Relaxed structures from a DFT study of the reaction O-H* + Zr(NEtMe)4 → O-Zr(NEtMe)3* + HNEtMe (first ligand exchange) on α-cristobalite SiO2(101) with 4.9 single silanols per nm²

They can include metastable forms and reference structures, such as a clean host or a free molecule. Learned potentials proposed many of the starting structures, and made any amorphous part.

A slab (C12H48N4O64Si32Zr), relaxed in r2SCAN+rVV10 with the first 40 atoms held:
161
Lattice="12.8567 0 0 -2.0524 12.6918 0 0 0 30" pbc="T T F"
H 7.08 2.814 6
H 3.353 5.987 6
H -0.375 9.16 6
H 8.755 12.333 6
H 1.73 0.184 6.474
H 10.859 3.357 6.474
H 7.132 6.53 6.474
H 3.405 9.703 6.474
O 5.86 1.102 7.332
O 2.133 4.275 7.332
O 11.262 7.448 7.332
O 7.535 10.621 7.332
Si 6.589 2.542 7.355
Si 2.862 5.715 7.355
Si -0.866 8.888 7.355
Si 8.264 12.061 7.355
Si 2.254 0.295 7.843
O 9.267 0.518 7.774
Si 11.383 3.467 7.843
O 5.539 3.691 7.774
Si 7.656 6.64 7.843
O 1.812 6.864 7.774
Si 3.929 9.813 7.843
O 10.941 10.037 7.774
O 0 2.816 7.898
O 9.129 5.989 7.898
O 5.402 9.162 7.898
O 1.675 12.335 7.898
Si 5.232 0.017 8.345
O 2.383 1.84 8.29
Si 1.505 3.19 8.345
O 11.512 5.013 8.29
Si 10.634 6.363 8.345
O 7.785 8.186 8.29
Si 6.907 9.536 8.345
O 4.058 11.358 8.29
O 7.806 2.577 8.414
O 4.078 5.75 8.414
O 0.351 8.923 8.414
O 9.481 12.096 8.414
Si 9.105 1.72 8.852
O 10.406 2.676 8.865
Si 5.375 4.892 8.86
O 6.682 5.843 8.865
Si 1.649 8.073 8.865
O 2.963 9.01 8.861
Si 10.776 11.236 8.851
O -0.778 12.192 8.864
O 5.314 0.646 9.819
O 1.516 3.813 9.834
O 10.671 6.992 9.826
O 6.928 10.165 9.831
O 10.524 10.655 10.334
O 8.921 1.15 10.357
O 5.166 4.348 10.371
O 1.439 7.591 10.397
O 1.748 11.636 11.132
Si 4.568 0.358 11.218
O 9.165 5.331 11.209
Si 9.967 6.742 11.245
O 5.488 8.458 11.225
O 0 2.185 11.252
Si 0.846 3.569 11.277
Si 6.255 9.888 11.262
O 3.563 1.6 11.46
O 8.947 7.955 11.55
O -0.124 4.816 11.619
O 5.214 11.076 11.609
Si 9.354 1.361 11.901
Si 5.58 4.511 11.93
Si 1.861 7.832 11.95
Si 11.038 10.857 11.858
O -0.35 10.253 12.031
O 10.818 0.773 12.212
O 7.079 3.965 12.179
O 3.332 7.199 12.188
O -1.731 12.428 12.23
O 9.43 2.927 12.293
O 5.715 0.388 12.378
Si 12.382 1.123 12.39
O 1.999 3.514 12.41
Si 8.632 4.326 12.368
O 5.636 6.067 12.377
O 11.096 6.744 12.401
Si 4.89 7.496 12.394
O 1.975 9.363 12.433
O 7.401 9.912 12.406
Si 1.148 10.791 12.424
Si 3.314 2.604 12.704
Si 8.74 9.055 12.722
Si 4.983 12.233 12.713
O 8.294 0.545 12.822
O 4.565 3.64 12.844
Si -0.403 5.934 12.756
O 9.992 10.067 12.824
O 0.816 6.984 12.865
O 1.268 11.686 13.713
O 8.889 5.051 13.816
O 5.139 8.274 13.82
H 3.14 0.704 13.888
O -0.19 1.776 13.86
O 3.025 1.696 14.015
H 0.733 1.706 14.149
H 9.809 5.034 14.119
O 8.442 8.266 14.121
H 4.897 10.479 14.081
O -0.743 5.194 14.172
H 8.688 7.332 14.151
H 6.035 8.223 14.182
O 4.765 11.44 14.156
H -0.381 4.31 14.301
H 6.903 2.449 14.43
H 9.713 1.172 15.033
H 5.397 1.773 15.045
H 2.14 11.293 15.048
H 9.119 2.832 15.146
H 3.399 9.241 15.181
C 6.385 2.134 15.344
H 7.128 11.702 15.34
H 1.668 9.049 15.483
H 7.705 10.05 15.504
C 9.443 1.969 15.727
C 2.593 9.49 15.869
H 2.849 0.494 16.025
H 6.236 3.028 15.968
N 2.448 10.955 16.007
N 7.101 1.105 16.066
C 7.272 10.89 16.057
H 10.341 2.253 16.28
H 0.403 10.758 16.419
H 5.56 7.798 16.451
H 7.308 8.086 16.455
Zr 4.495 11.913 16.541
C 8.348 1.522 16.688
N 6.012 10.536 16.697
H 2.811 9.04 16.841
H 8.022 11.221 16.793
C 1.273 11.253 16.867
C 3.063 0.047 16.993
C 6.408 8.097 17.071
H 8.724 0.685 17.299
H 3.914 0.563 17.442
H 8.142 2.336 17.404
H 2.198 0.214 17.639
C 6.163 9.477 17.678
H 1.443 10.801 17.846
H 6.534 7.35 17.858
H 5.258 9.43 18.29
H 6.146 1.615 18.446
H 6.987 9.722 18.369
N 3.986 12.233 18.519
H 3.412 10.233 18.851
C 6.019 0.831 19.196
C 3.575 11.162 19.405
H 5.027 0.99 19.653
H 8.082 0.823 19.848
H 2.626 11.406 19.909
H 4.313 10.941 20.186
C 7.09 0.987 20.273
H 7.06 1.993 20.696
H 6.95 0.28 21.091

A slab (C12H48N4O64Si32Zr), relaxed in r2SCAN+rVV10 with the first 40 atoms held:
161
Lattice="12.8567 0 0 -2.0524 12.6918 0 0 0 30" pbc="T T F"
H 7.08 2.814 6
H 3.353 5.987 6
H -0.375 9.16 6
H 8.755 12.333 6
H 1.73 0.184 6.474
H 10.859 3.357 6.474
H 7.132 6.53 6.474
H 3.405 9.703 6.474
O 5.86 1.102 7.332
O 2.133 4.275 7.332
O 11.262 7.448 7.332
O 7.535 10.621 7.332
Si 6.589 2.542 7.355
Si 2.862 5.715 7.355
Si -0.866 8.888 7.355
Si 8.264 12.061 7.355
Si 2.254 0.295 7.843
O 9.267 0.518 7.774
Si 11.383 3.467 7.843
O 5.539 3.691 7.774
Si 7.656 6.64 7.843
O 1.812 6.864 7.774
Si 3.929 9.813 7.843
O 10.941 10.037 7.774
O 0 2.816 7.898
O 9.129 5.989 7.898
O 5.402 9.162 7.898
O 1.675 12.335 7.898
Si 5.232 0.017 8.345
O 2.383 1.84 8.29
Si 1.505 3.19 8.345
O 11.512 5.013 8.29
Si 10.634 6.363 8.345
O 7.785 8.186 8.29
Si 6.907 9.536 8.345
O 4.058 11.358 8.29
O 7.806 2.577 8.414
O 4.078 5.75 8.414
O 0.351 8.923 8.414
O 9.481 12.096 8.414
Si 9.106 1.72 8.851
O 10.406 2.677 8.865
Si 5.375 4.891 8.861
O 6.682 5.843 8.865
Si 1.649 8.073 8.865
O 2.964 9.01 8.861
Si 10.776 11.236 8.851
O -0.778 12.192 8.864
O 5.305 0.659 9.814
O 1.519 3.808 9.837
O 10.666 6.995 9.826
O 6.941 10.157 9.832
O 10.521 10.655 10.334
O 8.925 1.15 10.357
O 5.165 4.354 10.376
O 1.439 7.59 10.396
O 1.755 11.625 11.101
Si 4.563 0.353 11.213
O 9.161 5.331 11.204
Si 9.964 6.741 11.245
O 5.494 8.455 11.238
O 0.006 2.18 11.258
Si 0.853 3.564 11.282
Si 6.261 9.885 11.258
O 3.552 1.583 11.483
O -0.118 4.811 11.623
O 8.943 7.951 11.562
O 5.221 11.081 11.574
Si 9.357 1.363 11.902
Si 5.577 4.511 11.936
Si 1.861 7.831 11.949
Si 11.038 10.853 11.857
O -0.348 10.25 12.023
O 10.821 0.776 12.216
O 7.077 3.966 12.181
O 3.33 7.197 12.189
O -1.731 12.421 12.237
O 9.429 2.929 12.291
O 5.719 0.382 12.363
Si 12.385 1.119 12.396
O 2.001 3.507 12.42
Si 8.63 4.327 12.366
O 5.63 6.065 12.395
O 11.097 6.739 12.399
Si 4.886 7.496 12.405
O 1.978 9.363 12.429
O 7.401 9.919 12.408
Si 1.154 10.791 12.398
Si 3.315 2.596 12.724
Si 8.736 9.056 12.728
Si 4.99 12.228 12.686
O 8.295 0.543 12.816
O 4.567 3.632 12.848
Si -0.402 5.931 12.756
O 9.996 10.06 12.827
O 0.814 6.986 12.864
O 1.282 11.706 13.672
O 8.888 5.056 13.811
O 5.123 8.282 13.833
H 3.139 0.713 13.917
O -0.184 1.767 13.868
O 3.029 1.704 14.048
H 4.886 10.444 14.018
H 9.806 5.03 14.12
O 8.419 8.281 14.132
O 4.773 11.408 14.112
H 0.74 1.705 14.154
O -0.741 5.196 14.176
H 8.685 7.354 14.181
H 6.029 8.257 14.172
H -0.375 4.315 14.309
H 6.831 2.35 14.466
H 2.14 11.365 15.025
H 9.839 1.253 15.116
H 5.438 1.464 15.065
H 9.079 2.845 15.059
C 6.368 1.956 15.379
H 7.746 10.269 15.376
H 3.282 9.252 15.486
H -0.251 11.497 15.519
C 9.472 2.08 15.727
H 1.532 9.225 15.674
H 7.166 11.883 15.704
H 6.082 2.815 16.007
N 2.445 11.125 16.01
N 7.222 1.033 16.094
C 2.453 9.65 16.078
C 7.331 10.901 16.172
H 10.323 2.506 16.263
H 6.675 8.37 16.444
Zr 4.595 11.818 16.47
N 6.037 10.372 16.594
C -0.02 11.314 16.569
C 8.401 1.615 16.707
H 3.559 0.125 16.776
H -0.196 10.26 16.787
H 9.26 11.539 16.908
C 1.409 11.732 16.888
C 6.094 9.024 17.11
H 2.564 9.324 17.116
H 5.091 8.599 17.19
H -0.706 11.895 17.189
H 8.095 2.463 17.342
C 8.363 11.044 17.286
H 8.832 0.872 17.392
H 8.661 10.069 17.675
H 1.665 11.492 17.922
H 6.558 8.965 18.104
H 7.962 11.632 18.115
H 5.709 1.397 18.281
N 4.135 12.078 18.467
H 4.284 10.025 18.89
C 5.771 0.642 19.07
C 4.082 10.971 19.399
H 4.755 0.538 19.489
H 7.725 1.236 19.787
H 3.091 10.887 19.876
C 6.706 1.15 20.167
H 4.822 11.056 20.206
H 6.383 2.134 20.514
H 6.719 0.484 21.031

A slab (C12H48N4O64Si32Zr), relaxed in r2SCAN+rVV10 with the first 40 atoms held:
161
Lattice="12.8567 0 0 -2.0524 12.6918 0 0 0 30" pbc="T T F"
H 7.08 2.814 6
H 3.353 5.987 6
H -0.375 9.16 6
H 8.755 12.333 6
H 1.73 0.184 6.474
H 10.859 3.357 6.474
H 7.132 6.53 6.474
H 3.405 9.703 6.474
O 5.86 1.102 7.332
O 2.133 4.275 7.332
O 11.262 7.448 7.332
O 7.535 10.621 7.332
Si 6.589 2.542 7.355
Si 2.862 5.715 7.355
Si -0.866 8.888 7.355
Si 8.264 12.061 7.355
Si 2.254 0.295 7.843
O 9.267 0.518 7.774
Si 11.383 3.467 7.843
O 5.539 3.691 7.774
Si 7.656 6.64 7.843
O 1.812 6.864 7.774
Si 3.929 9.813 7.843
O 10.941 10.037 7.774
O 0 2.816 7.898
O 9.129 5.989 7.898
O 5.402 9.162 7.898
O 1.675 12.335 7.898
Si 5.232 0.017 8.345
O 2.383 1.84 8.29
Si 1.505 3.19 8.345
O 11.512 5.013 8.29
Si 10.634 6.363 8.345
O 7.785 8.186 8.29
Si 6.907 9.536 8.345
O 4.058 11.358 8.29
O 7.806 2.577 8.414
O 4.078 5.75 8.414
O 0.351 8.923 8.414
O 9.481 12.096 8.414
Si 9.106 1.72 8.852
O 10.406 2.677 8.865
Si 5.375 4.891 8.86
O 6.681 5.844 8.865
Si 1.65 8.073 8.866
O 2.964 9.011 8.86
Si 10.776 11.236 8.851
O -0.779 12.192 8.864
O 5.305 0.654 9.817
O 1.512 3.819 9.831
O 10.668 6.988 9.828
O 6.933 10.16 9.831
O 10.523 10.654 10.334
O 8.922 1.156 10.36
O 5.17 4.347 10.374
O 1.446 7.593 10.399
O 1.74 11.641 11.118
Si 4.561 0.361 11.218
O -0.011 2.196 11.249
O 9.142 5.338 11.209
Si 9.955 6.744 11.243
O 5.48 8.463 11.237
Si 0.833 3.582 11.27
Si 6.254 9.889 11.259
O 3.557 1.6 11.475
O 8.942 7.964 11.54
O -0.135 4.832 11.606
O 5.218 11.086 11.587
Si 9.352 1.371 11.905
Si 5.568 4.512 11.936
Si 11.031 10.863 11.859
Si 1.855 7.845 11.953
O -0.357 10.263 12.04
O 10.815 0.787 12.224
O 7.066 3.967 12.206
O 3.324 7.214 12.216
O -1.74 12.435 12.223
O 9.422 2.937 12.298
O 5.716 0.382 12.371
Si 12.381 1.133 12.392
O 1.985 3.532 12.403
Si 8.621 4.335 12.376
O 5.622 6.068 12.383
O 11.08 6.744 12.405
Si 4.885 7.501 12.408
O 1.969 9.379 12.426
O 7.396 9.916 12.407
Si 1.142 10.808 12.42
Si 3.287 2.61 12.71
Si 8.735 9.057 12.718
Si 4.989 12.233 12.701
O 8.293 0.552 12.824
O 4.543 3.645 12.844
Si -0.412 5.943 12.751
O 9.985 10.071 12.825
O 0.802 7.001 12.861
O 1.271 11.718 13.697
O 8.892 5.07 13.816
O 5.155 8.273 13.836
H 3.091 0.723 13.909
O -0.179 1.785 13.858
O 2.959 1.715 14.021
H 4.869 10.45 14.04
H 0.748 1.719 14.139
H 9.812 5.041 14.119
H 8.682 7.324 14.139
O 8.429 8.257 14.11
O 4.792 11.416 14.134
O -0.738 5.195 14.166
H 6.065 8.229 14.166
H -0.364 4.315 14.291
H 5.734 2.061 14.388
H 8.042 2.671 14.684
H 3.215 9.333 14.956
H 2.243 11.392 15.026
H 7.098 11.742 15.144
H 9.831 1.079 15.256
H 7.586 10.064 15.333
C 5.747 1.741 15.433
H 1.516 9.292 15.38
H 4.965 0.968 15.519
C 8.068 2.258 15.701
N 7.051 1.238 15.827
C 2.511 9.56 15.756
C 7.314 10.968 15.884
C 9.466 1.769 16.017
N 2.534 11.032 15.974
H 5.415 2.588 16.053
H 10.16 2.61 16.054
H 7.807 3.099 16.366
H 0.466 11.079 16.414
H 8.2 11.295 16.448
Zr 4.613 12.051 16.468
H 2.819 7.675 16.715
H 5.873 8.018 16.697
H 7.613 8.329 16.661
N 6.173 10.755 16.768
C 1.406 11.451 16.833
H 1.362 12.539 16.869
H 9.497 1.263 16.986
C 2.849 8.733 16.979
C 6.722 8.371 17.288
H 3.856 8.95 17.34
H 2.143 8.89 17.796
C 6.465 9.785 17.808
H 1.528 11.081 17.848
H 6.051 1.951 18.119
H 6.867 7.681 18.122
H 7.342 10.115 18.389
N 4.014 12.563 18.373
H 5.627 9.759 18.51
C 5.868 1.21 18.896
H 3.7 10.566 18.879
H 4.84 1.344 19.267
C 3.705 11.549 19.366
H 6.545 1.436 19.729
H 2.681 11.698 19.752
H 5.701 11.421 20.195
C 4.672 11.505 20.548
H 4.452 10.648 21.188
H 4.595 12.402 21.162

A slab (C12H48N4O64Si32Zr), relaxed in r2SCAN+rVV10 with the first 40 atoms held:
161
Lattice="12.8567 0 0 -2.0524 12.6918 0 0 0 30" pbc="T T F"
H 7.08 2.814 6
H 3.353 5.987 6
H -0.375 9.16 6
H 8.755 12.333 6
H 1.73 0.184 6.474
H 10.859 3.357 6.474
H 7.132 6.53 6.474
H 3.405 9.703 6.474
O 5.86 1.102 7.332
O 2.133 4.275 7.332
O 11.262 7.448 7.332
O 7.535 10.621 7.332
Si 6.589 2.542 7.355
Si 2.862 5.715 7.355
Si -0.866 8.888 7.355
Si 8.264 12.061 7.355
Si 2.254 0.294 7.843
O 9.266 0.518 7.774
Si 11.383 3.467 7.843
O 5.539 3.691 7.774
Si 7.656 6.64 7.843
O 1.812 6.864 7.774
Si 3.929 9.813 7.843
O 10.942 10.037 7.774
O 0 2.816 7.898
O 9.129 5.989 7.898
O 5.402 9.162 7.898
O 1.675 12.335 7.898
Si 5.232 0.017 8.345
O 2.383 1.84 8.29
Si 1.505 3.19 8.345
O 11.512 5.013 8.29
Si 10.634 6.363 8.345
O 7.785 8.186 8.29
Si 6.907 9.536 8.345
O 4.058 11.358 8.29
O 7.806 2.577 8.414
O 4.078 5.75 8.414
O 0.351 8.923 8.414
O 9.48 12.096 8.414
Si 10.778 11.238 8.847
Si 9.109 1.721 8.853
O 10.407 2.679 8.864
Si 5.376 4.891 8.86
O 6.68 5.845 8.865
Si 1.65 8.071 8.859
O 2.958 9.017 8.862
O -0.775 12.192 8.865
O 1.522 3.874 9.795
O 10.656 7.001 9.827
O 6.974 10.167 9.82
O 5.204 0.592 9.86
O 10.556 10.643 10.329
O 8.941 1.158 10.358
O 5.18 4.331 10.367
O 1.451 7.566 10.385
O 0.116 2.162 11.198
Si 0.858 3.602 11.23
O 9.176 5.343 11.229
O 5.438 8.522 11.192
Si 6.248 9.927 11.228
Si 4.586 0.393 11.346
Si 9.971 6.754 11.26
O 1.72 11.69 11.433
O 5.252 11.163 11.497
O -0.206 4.775 11.562
O 8.949 7.959 11.592
O 3.615 1.641 11.681
Si 9.413 1.375 11.894
Si 5.632 4.544 11.911
Si 1.888 7.745 11.935
Si 11.034 10.857 11.857
O -0.374 10.208 12.108
O 10.895 0.805 12.161
O 7.109 3.951 12.169
O 3.372 7.149 12.17
O -1.677 12.426 12.211
O 9.485 2.94 12.284
O 2.034 3.675 12.323
O 5.742 6.119 12.274
O 5.798 0.4 12.427
Si 12.458 1.141 12.356
Si 8.659 4.319 12.382
O 11.122 6.76 12.402
Si 4.925 7.505 12.351
O 7.365 9.917 12.398
O 1.964 9.271 12.464
Si 1.12 10.676 12.563
Si -0.415 5.878 12.727
Si 8.708 9.082 12.735
Si 5.078 12.224 12.711
O 8.376 0.558 12.825
Si 3.306 2.782 12.795
O 0.859 6.866 12.831
O 9.95 10.106 12.804
O 4.595 3.773 12.884
O -0.107 1.834 13.803
O 8.901 5.027 13.836
O 5.18 8.236 13.8
H 5.064 10.42 14.02
O 1.185 11.295 14.029
H 0.833 1.864 14.066
O -0.742 5.125 14.138
H 6.095 8.201 14.116
O 4.942 11.376 14.094
O 2.796 2.166 14.186
H -0.418 4.22 14.232
H 9.809 4.974 14.165
O 8.391 8.349 14.159
H 8.714 7.447 14.265
H -1.215 11.188 14.457
H 0.034 8.639 14.553
H 2.491 9.583 14.808
H 3.27 1.554 14.86
H 5.574 1.631 14.963
H 10.334 12.084 15.235
H 3.488 12.577 15.156
C -1.783 11.284 15.377
H 2.106 7.427 15.453
H 10.529 10.344 15.524
C 0.139 8.313 15.59
C 5.346 0.826 15.678
H -0.331 7.332 15.675
N 2.322 9.501 15.81
C 1.593 8.222 16.008
N 3.968 0.885 16.148
H 4.232 8.622 16.143
Zr 1.136 11.606 16.132
H -0.411 9.014 16.223
H 4.176 10.391 16.278
H 6.069 0.904 16.501
H 4.023 2.955 16.463
C 3.632 9.469 16.486
N -0.879 11.589 16.475
H 1.63 2.131 16.743
C 3.771 2.04 17.021
H 1.663 7.974 17.069
H 12.689 0.103 17.539
H 9.532 10.564 17.528
C 2.358 2.137 17.557
H 3.475 9.393 17.559
C -1.603 11.897 17.701
H 4.483 1.99 17.859
H 2.23 3.06 18.124
N 1.664 11.306 18.148
H 2.139 1.298 18.217
C 10.357 10.771 18.21
H 3.287 12.634 18.228
H 0.346 9.701 18.28
H 10.925 9.847 18.347
H -0.871 12.149 18.468
C 1.141 10.161 18.877
C 2.748 11.937 18.87
H 1.924 9.389 19.004
H 9.926 11.048 19.175
H 3.479 11.198 19.239
H 2.404 12.505 19.746
H -0.177 11.248 20.23
C 0.589 10.472 20.269
H 0.142 9.574 20.702
H 1.376 10.806 20.944

A slab (C9H39N3O64Si32Zr), relaxed in r2SCAN+rVV10 with the first 40 atoms held:
148
Lattice="12.8567 0 0 -2.0524 12.6918 0 0 0 30" pbc="T T F"
H 7.08 2.814 6
H 3.353 5.987 6
H -0.375 9.16 6
H 8.755 12.333 6
H 1.73 0.184 6.474
H 10.859 3.357 6.474
H 7.132 6.53 6.474
H 3.405 9.703 6.474
O 5.86 1.102 7.332
O 2.133 4.275 7.332
O 11.262 7.448 7.332
O 7.535 10.621 7.332
Si 6.589 2.542 7.355
Si 2.862 5.715 7.355
Si -0.866 8.888 7.355
Si 8.264 12.061 7.355
Si 2.254 0.295 7.843
O 9.267 0.518 7.774
Si 11.383 3.467 7.843
O 5.539 3.691 7.774
Si 7.656 6.64 7.843
O 1.812 6.864 7.774
Si 3.929 9.813 7.843
O 10.941 10.037 7.774
O 0 2.816 7.898
O 9.129 5.989 7.898
O 5.402 9.162 7.898
O 1.675 12.335 7.898
Si 5.232 0.017 8.345
O 2.383 1.84 8.29
Si 1.505 3.19 8.345
O 11.512 5.013 8.29
Si 10.634 6.363 8.345
O 7.785 8.186 8.29
Si 6.907 9.536 8.345
O 4.058 11.358 8.29
O 7.806 2.577 8.414
O 4.078 5.75 8.414
O 0.351 8.923 8.414
O 9.481 12.096 8.414
Si 9.107 1.72 8.851
O 10.407 2.677 8.864
Si 5.379 4.892 8.851
O 6.68 5.85 8.863
Si 1.65 8.063 8.851
O 2.952 9.02 8.863
Si 10.781 11.238 8.853
O -0.776 12.195 8.863
O 5.22 0.681 9.815
O 1.527 3.822 9.828
O 10.657 7.002 9.824
O 6.913 10.182 9.827
O 5.201 4.316 10.349
O 1.467 7.454 10.335
O 10.583 10.664 10.349
O 8.932 1.145 10.354
O 9.202 5.332 11.236
O 5.465 8.513 11.24
O 1.717 11.71 11.218
Si 4.543 0.437 11.26
O 0.078 2.159 11.255
Si 0.863 3.579 11.273
Si 9.985 6.751 11.263
Si 6.257 9.923 11.273
O -0.161 4.789 11.597
O 8.959 7.951 11.598
O 3.556 1.649 11.651
O 5.235 11.117 11.653
Si 9.412 1.358 11.887
Si 5.669 4.535 11.884
Si 1.936 7.694 11.867
Si 11.08 10.853 11.881
O 7.138 3.916 12.147
O 3.406 7.079 12.142
O -0.311 10.231 12.103
O 10.876 0.746 12.157
O 5.801 6.104 12.248
O 2.063 9.264 12.188
O 5.749 0.455 12.345
O 9.517 2.921 12.27
O -1.665 12.417 12.274
Si 12.43 1.112 12.392
O 2.005 3.607 12.413
Si 8.684 4.299 12.379
O 11.141 6.771 12.395
Si 4.95 7.468 12.374
O 7.423 9.943 12.394
Si 1.237 10.647 12.363
Si -0.384 5.916 12.74
Si 8.745 9.077 12.743
Si 5.008 12.299 12.725
O 8.347 0.573 12.827
Si 3.34 2.773 12.814
O 4.613 3.78 12.837
O 0.88 6.921 12.824
O 10.019 10.065 12.821
O 8.914 4.986 13.841
O 5.178 8.144 13.842
O 1.545 11.283 13.788
O -0.196 1.786 13.86
H 0.712 1.764 14.196
H 6.107 1.827 14.198
H 9.823 4.952 14.171
O -0.725 5.2 14.165
H 6.092 8.128 14.16
O 8.395 8.361 14.166
O 4.629 11.679 14.204
O 3.038 2.132 14.254
H -0.325 4.339 14.33
H 8.762 7.483 14.319
H 4.993 10.823 14.461
H 2.581 8.677 14.779
H 3.756 1.762 14.885
H 1.804 0.036 15.109
H -1.074 10.376 15.057
H 10.461 11.537 15.24
C 6.076 1.925 15.282
H 5.938 2.993 15.493
Zr 2.44 11.771 15.518
H 7.057 1.631 15.681
C -1.514 11.116 15.729
C 2.286 8.496 15.816
N 4.986 1.134 15.853
H 2.139 7.422 15.933
H 1.325 8.989 15.995
C -0.502 12.212 16.042
H 4.3 8.483 16.57
N 3.548 10.44 16.62
H 11.007 10.603 16.631
N 0.734 11.727 16.645
H 1.088 0.276 16.699
C 3.354 9.012 16.765
H 3.97 3.477 16.858
H 2.753 2.225 17.119
H 5.589 10.484 17.194
C 4.781 1.508 17.266
H 4.746 12.035 17.292
C 3.727 2.591 17.449
C 4.625 10.956 17.439
H 5.74 1.838 17.688
H 3.078 8.775 17.806
H 4.481 0.63 17.851
C 0.564 11.267 18.005
H -0.139 10.427 18.084
H 1.521 10.932 18.41
H 3.649 2.888 18.497
H 4.444 10.787 18.511
H 0.182 12.071 18.654

A slab (C9H39N3O64Si32Zr), relaxed in r2SCAN+rVV10 with the first 40 atoms held:
148
Lattice="12.8567 0 0 -2.0524 12.6918 0 0 0 30" pbc="T T F"
H 7.08 2.814 6
H 3.353 5.987 6
H -0.375 9.16 6
H 8.755 12.333 6
H 1.73 0.184 6.474
H 10.859 3.357 6.474
H 7.132 6.53 6.474
H 3.405 9.703 6.474
O 5.86 1.102 7.332
O 2.133 4.275 7.332
O 11.262 7.448 7.332
O 7.535 10.621 7.332
Si 6.589 2.542 7.355
Si 2.862 5.715 7.355
Si -0.866 8.888 7.355
Si 8.264 12.061 7.355
Si 2.254 0.295 7.843
O 9.267 0.518 7.774
Si 11.383 3.467 7.843
O 5.539 3.691 7.774
Si 7.656 6.64 7.843
O 1.812 6.864 7.774
Si 3.929 9.813 7.843
O 10.941 10.037 7.774
O 0 2.816 7.898
O 9.129 5.989 7.898
O 5.402 9.162 7.898
O 1.675 12.335 7.898
Si 5.232 0.017 8.345
O 2.383 1.84 8.29
Si 1.505 3.19 8.345
O 11.512 5.013 8.29
Si 10.634 6.363 8.345
O 7.785 8.186 8.29
Si 6.907 9.536 8.345
O 4.058 11.358 8.29
O 7.806 2.577 8.414
O 4.078 5.75 8.414
O 0.351 8.923 8.414
O 9.481 12.096 8.414
Si 9.107 1.72 8.853
O 10.407 2.676 8.864
Si 5.379 4.892 8.852
O 6.68 5.849 8.863
Si 1.651 8.064 8.853
O 2.953 9.021 8.863
Si 10.78 11.238 8.852
O -0.776 12.194 8.863
O 5.221 0.682 9.814
O 1.526 3.822 9.828
O 10.659 7 9.825
O 6.916 10.185 9.824
O 1.473 7.47 10.345
O 10.573 10.66 10.346
O 8.93 1.145 10.356
O 5.199 4.317 10.351
O 9.211 5.326 11.238
O 5.477 8.505 11.227
O 1.726 11.701 11.211
Si 4.547 0.431 11.257
O 0.076 2.159 11.256
Si 0.863 3.577 11.274
Si 9.99 6.746 11.265
Si 6.261 9.92 11.269
O 3.555 1.64 11.648
O -0.156 4.79 11.6
O 8.961 7.945 11.598
O 5.232 11.107 11.648
Si 9.407 1.351 11.891
Si 5.67 4.532 11.885
Si 1.94 7.704 11.88
Si 11.075 10.849 11.875
O 7.14 3.916 12.144
O -0.314 10.227 12.083
O 10.874 0.741 12.158
O 3.412 7.092 12.151
O 2.06 9.27 12.224
O 5.754 0.453 12.34
O 9.513 2.913 12.279
O 5.798 6.099 12.255
O -1.667 12.413 12.265
Si 12.428 1.108 12.39
O 2.008 3.602 12.41
Si 8.686 4.295 12.381
O 11.147 6.771 12.396
Si 4.96 7.471 12.371
O 7.427 9.942 12.388
Si 1.227 10.655 12.362
Si -0.38 5.916 12.744
Si 8.746 9.074 12.742
Si 5.004 12.286 12.726
O 8.345 0.56 12.829
Si 3.342 2.765 12.808
O 4.616 3.768 12.838
O 0.885 6.92 12.831
O 10.021 10.06 12.823
O 8.912 4.987 13.842
O 5.206 8.163 13.83
O 1.499 11.318 13.782
O -0.194 1.776 13.859
H 6.123 8.152 14.14
H 0.717 1.76 14.186
O 3.026 2.125 14.248
H 9.82 4.95 14.175
O -0.724 5.201 14.168
O 8.391 8.356 14.162
O 4.621 11.654 14.197
H 6.111 1.705 14.271
H -0.311 4.35 14.346
H 8.75 7.474 14.312
H 4.908 10.755 14.405
H 3.721 1.731 14.872
H -1.164 10.517 15.037
H 1.853 0.122 15.275
C 6.036 1.856 15.346
H 10.45 11.752 15.292
H 5.868 2.93 15.493
H 1.907 9.044 15.538
Zr 2.396 11.716 15.538
H 3.464 8.218 15.662
H 7.006 1.61 15.8
C -1.564 11.235 15.756
N 4.944 1.068 15.92
C 2.792 8.916 16.176
C -0.481 12.23 16.16
N 3.433 10.197 16.433
H 10.911 10.68 16.615
H 5.388 9.493 16.746
N 0.723 11.612 16.702
H 5.426 12.027 16.737
H 4.077 3.548 16.762
H 1.164 0.26 16.887
H 2.733 2.432 17.006
H 2.446 8.445 17.107
C 4.674 1.526 17.298
C 4.612 10.088 17.261
C 3.722 2.714 17.37
C 5.166 11.453 17.63
H 5.629 1.786 17.776
H 4.25 0.703 17.881
H -0.204 10.205 17.999
C 0.532 11.02 18.006
H 4.373 9.526 18.178
H 6.065 11.358 18.24
H 4.43 12.027 18.199
H 3.622 3.065 18.4
H 1.476 10.612 18.371
H 0.181 11.768 18.734
